Relaxed structures from a DFT study of cyclo[CH(SiCl)CHCHCHCH] adsorbed on Si-terminated NiSi2(111)

They can include metastable forms and reference structures, such as a clean host or a free molecule. Learned potentials proposed many of the starting structures, and made any amorphous part.

A slab (C5ClH5Ni36Si73), relaxed in rev-vdW-DF2 with the first 54 atoms held:
120
Lattice="11.5344 0 0 -5.7672 9.9891 0 0 0 27.5" pbc="T T F"
Si 0 2.22 6
Si 3.845 2.22 6
Si 7.69 2.22 6
Si -1.922 5.55 6
Si 1.922 5.55 6
Si 5.767 5.55 6
Si -3.845 8.879 6
Si 0 8.879 6
Si 3.845 8.879 6
Ni 1.922 1.11 6.785
Ni 5.767 1.11 6.785
Ni 9.612 1.11 6.785
Ni 0 4.44 6.785
Ni 3.845 4.44 6.785
Ni 7.69 4.44 6.785
Ni -1.922 7.769 6.785
Ni 1.922 7.769 6.785
Ni 5.767 7.769 6.785
Si 0 0 7.57
Si 3.845 0 7.57
Si 7.69 0 7.57
Si -1.922 3.33 7.57
Si 1.922 3.33 7.57
Si 5.767 3.33 7.57
Si -3.845 6.659 7.57
Si 0 6.659 7.57
Si 3.845 6.659 7.57
Si 1.922 1.11 9.139
Si 5.767 1.11 9.139
Si 9.612 1.11 9.139
Si 0 4.44 9.139
Si 3.845 4.44 9.139
Si 7.69 4.44 9.139
Si -1.922 7.769 9.139
Si 1.922 7.769 9.139
Si 5.767 7.769 9.139
Ni 0 0 9.924
Ni 3.845 0 9.924
Ni 7.69 0 9.924
Ni -1.922 3.33 9.924
Ni 1.922 3.33 9.924
Ni 5.767 3.33 9.924
Ni -3.845 6.659 9.924
Ni 0 6.659 9.924
Ni 3.845 6.659 9.924
Si 0 2.22 10.709
Si 3.845 2.22 10.709
Si 7.69 2.22 10.709
Si -1.922 5.55 10.709
Si 1.922 5.55 10.709
Si 5.767 5.55 10.709
Si -3.845 8.879 10.709
Si 0 8.879 10.709
Si 3.845 8.879 10.709
Si -1.897 3.3 12.277
Si 1.96 3.312 12.283
Si 5.798 3.302 12.274
Si 0.035 6.641 12.276
Si 7.701 6.628 12.269
Si 3.885 6.659 12.281
Si -5.734 9.97 12.273
Si -1.891 9.968 12.274
Si 1.958 9.973 12.279
Ni -1.916 5.528 13.033
Ni 1.982 5.544 13.044
Ni -3.816 8.843 13.045
Ni 0.034 8.86 13.047
Ni 0.03 2.185 13.067
Ni 3.882 2.198 13.058
Ni 7.727 2.197 13.073
Ni 5.785 5.506 13.074
Ni 3.892 8.893 13.099
Si 0.035 4.431 13.735
Si 1.962 1.08 13.818
Si -1.876 7.742 13.832
Si 5.8 7.725 13.839
Si 5.804 1.086 13.862
Si 9.643 1.113 13.936
Si 3.865 4.4 13.9
Si 7.716 4.414 13.871
Si 1.966 7.761 13.856
Si -1.9 5.523 15.421
Si -3.741 8.795 15.399
Si 0.059 8.846 15.423
Si 0.059 2.193 15.463
Si 3.894 2.166 15.467
Si 7.735 2.202 15.475
Si 1.993 5.53 15.453
Si 5.776 5.471 15.462
Si 3.932 8.897 15.49
Ni 0.044 4.446 15.955
Ni 1.982 1.039 16.095
Ni 5.829 7.678 16.134
Ni 5.828 1.067 16.166
Ni 3.835 4.353 16.235
Ni 7.72 4.405 16.186
Ni -1.847 7.729 16.151
Ni 2.014 7.774 16.161
Ni 9.66 1.183 16.314
Si 0.075 6.61 16.831
Si 5.798 3.292 16.928
Si -3.773 6.623 16.899
Si 3.891 6.597 16.921
Si -5.571 9.819 16.883
Si -1.881 9.955 16.904
Si 1.955 9.969 16.913
Si 1.815 3.251 16.995
Si -1.816 3.46 17.027
Si 10.557 0.987 18.418
C 1.136 3.239 18.89
C -1.275 3.69 18.947
C -0.244 2.558 19.19
C 0.844 4.647 19.295
C -0.487 4.907 19.297
H 1.958 2.772 19.456
H 9.332 3.568 19.531
H 1.626 5.386 19.478
H -0.94 5.873 19.524
Cl 9.545 0.012 19.965
H -0.229 2.342 20.276

A slab (C5ClH5Ni36Si73), relaxed in rev-vdW-DF2 with the first 54 atoms held:
120
Lattice="11.5344 0 0 -5.7672 9.9891 0 0 0 27.5" pbc="T T F"
Si 0 2.22 6
Si 3.845 2.22 6
Si 7.69 2.22 6
Si -1.922 5.55 6
Si 1.922 5.55 6
Si 5.767 5.55 6
Si -3.845 8.879 6
Si 0 8.879 6
Si 3.845 8.879 6
Ni 1.922 1.11 6.785
Ni 5.767 1.11 6.785
Ni 9.612 1.11 6.785
Ni 0 4.44 6.785
Ni 3.845 4.44 6.785
Ni 7.69 4.44 6.785
Ni -1.922 7.769 6.785
Ni 1.922 7.769 6.785
Ni 5.767 7.769 6.785
Si 0 0 7.57
Si 3.845 0 7.57
Si 7.69 0 7.57
Si -1.922 3.33 7.57
Si 1.922 3.33 7.57
Si 5.767 3.33 7.57
Si -3.845 6.659 7.57
Si 0 6.659 7.57
Si 3.845 6.659 7.57
Si 1.922 1.11 9.139
Si 5.767 1.11 9.139
Si 9.612 1.11 9.139
Si 0 4.44 9.139
Si 3.845 4.44 9.139
Si 7.69 4.44 9.139
Si -1.922 7.769 9.139
Si 1.922 7.769 9.139
Si 5.767 7.769 9.139
Ni 0 0 9.924
Ni 3.845 0 9.924
Ni 7.69 0 9.924
Ni -1.922 3.33 9.924
Ni 1.922 3.33 9.924
Ni 5.767 3.33 9.924
Ni -3.845 6.659 9.924
Ni 0 6.659 9.924
Ni 3.845 6.659 9.924
Si 0 2.22 10.709
Si 3.845 2.22 10.709
Si 7.69 2.22 10.709
Si -1.922 5.55 10.709
Si 1.922 5.55 10.709
Si 5.767 5.55 10.709
Si -3.845 8.879 10.709
Si 0 8.879 10.709
Si 3.845 8.879 10.709
Si 3.867 0 12.269
Si -1.889 3.31 12.278
Si 1.97 3.292 12.273
Si 5.813 3.314 12.28
Si -3.806 6.641 12.281
Si 0.026 6.635 12.278
Si 3.882 6.628 12.278
Si -5.743 9.975 12.269
Si 1.939 9.984 12.278
Ni 0.04 2.193 13.048
Ni 1.964 5.493 13.035
Ni -3.819 8.876 13.047
Ni -0.004 8.88 13.033
Ni 3.913 2.207 13.09
Ni 7.726 2.201 13.082
Ni -1.889 5.523 13.058
Ni 5.811 5.528 13.074
Ni 3.872 8.866 13.054
Si 1.925 7.739 13.71
Si 1.978 1.102 13.85
Si -1.907 7.747 13.848
Si 5.801 7.752 13.79
Si 5.824 1.081 13.931
Si 9.654 1.093 13.859
Si 0.036 4.405 13.854
Si 3.891 4.42 13.893
Si 7.73 4.415 13.893
Si 0.07 2.198 15.427
Si -1.848 5.504 15.448
Si 1.973 5.469 15.433
Si 3.855 8.847 15.433
Si -3.82 8.862 15.425
Si -0.001 8.851 15.443
Si 3.956 2.194 15.488
Si 7.765 2.188 15.503
Si 5.857 5.507 15.482
Ni 1.868 7.682 15.915
Ni 2.016 1.1 16.141
Ni -1.936 7.728 16.142
Ni 5.771 7.736 16.067
Ni 9.692 1.069 16.153
Ni 0.06 4.381 16.166
Ni 3.93 4.434 16.215
Ni 7.768 4.414 16.206
Ni 5.891 1.044 16.269
Si 0.076 0.015 16.942
Si -1.853 3.271 16.932
Si 1.992 3.303 16.903
Si 0.022 6.631 16.872
Si 3.773 6.74 16.898
Si -1.854 9.939 16.917
Si 5.84 3.291 16.957
Si 7.695 6.627 16.99
Si 2.102 9.769 17.015
Si 6.254 8.148 18.403
C 3.425 7.5 18.675
C 2.528 8.813 18.737
H 1.499 8.543 19.043
H 2.864 6.7 19.19
C 4.698 7.824 19.498
Cl -3.769 8.813 19.729
C 3.216 9.649 19.754
H 8.582 0.619 20.087
H 4.96 7.013 20.199
C 4.376 9.121 20.182
H 5.05 9.585 20.902

A slab (C5ClH5Ni36Si73), relaxed in rev-vdW-DF2 with the first 54 atoms held:
120
Lattice="11.5344 0 0 -5.7672 9.9891 0 0 0 27.5" pbc="T T F"
Si 0 2.22 6
Si 3.845 2.22 6
Si 7.69 2.22 6
Si -1.922 5.55 6
Si 1.922 5.55 6
Si 5.767 5.55 6
Si -3.845 8.879 6
Si 0 8.879 6
Si 3.845 8.879 6
Ni 1.922 1.11 6.785
Ni 5.767 1.11 6.785
Ni 9.612 1.11 6.785
Ni 0 4.44 6.785
Ni 3.845 4.44 6.785
Ni 7.69 4.44 6.785
Ni -1.922 7.769 6.785
Ni 1.922 7.769 6.785
Ni 5.767 7.769 6.785
Si 0 0 7.57
Si 3.845 0 7.57
Si 7.69 0 7.57
Si -1.922 3.33 7.57
Si 1.922 3.33 7.57
Si 5.767 3.33 7.57
Si -3.845 6.659 7.57
Si 0 6.659 7.57
Si 3.845 6.659 7.57
Si 1.922 1.11 9.139
Si 5.767 1.11 9.139
Si 9.612 1.11 9.139
Si 0 4.44 9.139
Si 3.845 4.44 9.139
Si 7.69 4.44 9.139
Si -1.922 7.769 9.139
Si 1.922 7.769 9.139
Si 5.767 7.769 9.139
Ni 0 0 9.924
Ni 3.845 0 9.924
Ni 7.69 0 9.924
Ni -1.922 3.33 9.924
Ni 1.922 3.33 9.924
Ni 5.767 3.33 9.924
Ni -3.845 6.659 9.924
Ni 0 6.659 9.924
Ni 3.845 6.659 9.924
Si 0 2.22 10.709
Si 3.845 2.22 10.709
Si 7.69 2.22 10.709
Si -1.922 5.55 10.709
Si 1.922 5.55 10.709
Si 5.767 5.55 10.709
Si -3.845 8.879 10.709
Si 0 8.879 10.709
Si 3.845 8.879 10.709
Si -1.9 3.317 12.274
Si 1.967 3.315 12.274
Si 5.801 3.307 12.276
Si -3.826 6.639 12.273
Si 0.034 6.639 12.283
Si 3.892 6.644 12.278
Si -5.742 9.981 12.266
Si -1.891 9.967 12.277
Si 1.954 9.969 12.278
Ni -3.832 8.864 13.044
Ni 0.033 2.209 13.052
Ni 3.882 2.195 13.06
Ni 7.726 2.199 13.06
Ni -1.911 5.537 13.052
Ni 1.983 5.537 13.053
Ni 5.805 5.518 13.093
Ni 0.035 8.856 13.062
Ni 3.888 8.868 13.059
Si 1.955 1.092 13.835
Si 0.037 4.443 13.764
Si -1.902 7.762 13.827
Si 1.967 7.756 13.845
Si 5.81 1.087 13.861
Si 9.654 1.094 13.856
Si 3.883 4.407 13.883
Si 7.731 4.408 13.894
Si 5.798 7.745 13.867
Si 0.053 2.224 15.422
Si 3.924 2.166 15.445
Si -3.814 8.864 15.423
Si 3.905 8.863 15.442
Si 7.726 2.172 15.45
Si -1.9 5.517 15.458
Si 2.029 5.511 15.459
Si 5.83 5.503 15.487
Si 0.056 8.844 15.462
Ni 0.066 4.485 16.008
Ni 1.968 1.096 16.128
Ni 1.995 7.742 16.139
Ni -1.904 7.762 16.111
Ni 5.825 1.053 16.176
Ni 9.677 1.103 16.156
Ni 3.915 4.373 16.206
Ni 7.757 4.38 16.22
Ni 5.815 7.734 16.175
Si 5.832 3.272 16.93
Si -3.79 6.631 16.907
Si 0.026 6.646 16.885
Si 3.886 6.615 16.92
Si -5.711 9.968 16.887
Si -1.898 9.964 16.886
Si 2.001 9.958 16.897
Si -1.799 3.32 17
Si 1.954 3.304 16.951
Si 0.119 3.68 18.455
C -0.308 6.574 18.972
H -1.383 6.785 18.973
H 0.501 8.646 19.247
C 0.624 7.574 19.409
C 0.172 5.261 19.569
Cl 0.168 2.112 19.901
C 1.752 6.951 19.988
C 1.523 5.597 20.093
H 2.659 7.468 20.301
H -0.501 4.958 20.398
H 2.211 4.86 20.509

A slab (C5ClH5Ni36Si73), relaxed in rev-vdW-DF2 with the first 54 atoms held:
120
Lattice="11.5344 0 0 -5.7672 9.9891 0 0 0 27.5" pbc="T T F"
Si 0 2.22 6
Si 3.845 2.22 6
Si 7.69 2.22 6
Si -1.922 5.55 6
Si 1.922 5.55 6
Si 5.767 5.55 6
Si -3.845 8.879 6
Si 0 8.879 6
Si 3.845 8.879 6
Ni 1.922 1.11 6.785
Ni 5.767 1.11 6.785
Ni 9.612 1.11 6.785
Ni 0 4.44 6.785
Ni 3.845 4.44 6.785
Ni 7.69 4.44 6.785
Ni -1.922 7.769 6.785
Ni 1.922 7.769 6.785
Ni 5.767 7.769 6.785
Si 0 0 7.57
Si 3.845 0 7.57
Si 7.69 0 7.57
Si -1.922 3.33 7.57
Si 1.922 3.33 7.57
Si 5.767 3.33 7.57
Si -3.845 6.659 7.57
Si 0 6.659 7.57
Si 3.845 6.659 7.57
Si 1.922 1.11 9.139
Si 5.767 1.11 9.139
Si 9.612 1.11 9.139
Si 0 4.44 9.139
Si 3.845 4.44 9.139
Si 7.69 4.44 9.139
Si -1.922 7.769 9.139
Si 1.922 7.769 9.139
Si 5.767 7.769 9.139
Ni 0 0 9.924
Ni 3.845 0 9.924
Ni 7.69 0 9.924
Ni -1.922 3.33 9.924
Ni 1.922 3.33 9.924
Ni 5.767 3.33 9.924
Ni -3.845 6.659 9.924
Ni 0 6.659 9.924
Ni 3.845 6.659 9.924
Si 0 2.22 10.709
Si 3.845 2.22 10.709
Si 7.69 2.22 10.709
Si -1.922 5.55 10.709
Si 1.922 5.55 10.709
Si 5.767 5.55 10.709
Si -3.845 8.879 10.709
Si 0 8.879 10.709
Si 3.845 8.879 10.709
Si 1.954 3.306 12.286
Si 5.794 3.308 12.275
Si 9.628 3.299 12.284
Si -3.803 6.641 12.27
Si 0.03 6.627 12.278
Si 3.862 6.641 12.277
Si -5.739 9.981 12.273
Si -1.856 9.974 12.274
Si 1.935 9.967 12.272
Ni 5.806 5.525 13.047
Ni -3.774 8.879 13.024
Ni 3.851 8.878 13.039
Ni 0.02 2.199 13.067
Ni 3.894 2.196 13.071
Ni 7.693 2.187 13.075
Ni -1.901 5.518 13.055
Ni 1.956 5.524 13.058
Ni 0.049 8.835 13.095
Si 5.804 7.764 13.678
Si 1.964 1.107 13.824
Si 5.789 1.06 13.913
Si 9.623 1.099 13.866
Si 0.033 4.428 13.862
Si 3.884 4.421 13.853
Si 7.719 4.409 13.851
Si -1.879 7.728 13.86
Si 1.976 7.725 13.916
Si 5.825 5.587 15.429
Si -3.714 8.892 15.387
Si 3.848 8.857 15.444
Si 0.025 2.184 15.457
Si 3.924 2.193 15.482
Si 7.68 2.187 15.467
Si -1.875 5.494 15.459
Si 1.975 5.496 15.462
Si 0.102 8.772 15.496
Ni 5.85 7.896 15.876
Ni 1.986 1.135 16.117
Ni 3.934 4.439 16.143
Ni 7.708 4.421 16.143
Ni 5.79 1.008 16.241
Ni 9.594 1.103 16.178
Ni 0.037 4.391 16.165
Ni -1.866 7.685 16.166
Ni 2.049 7.665 16.265
Si -0.002 0.01 16.846
Si -1.909 3.32 16.899
Si 5.808 3.285 16.926
Si 2.001 3.356 16.901
Si 7.619 6.688 16.896
Si 1.972 9.912 16.943
Si 0.054 6.603 16.951
Si 4.154 6.674 17
Si -1.931 9.876 17.012
Si -3.917 9.909 18.387
C 6.8 6.912 18.645
C 5.224 6.688 18.709
H 5 5.685 19.117
H 7.251 6.121 19.271
C -4.459 8.274 19.36
C 4.773 7.768 19.628
Cl 1.914 1.354 19.919
H 3.738 7.851 19.966
C 5.757 8.609 19.992
H -3.644 8.17 20.1
H 5.629 9.46 20.662
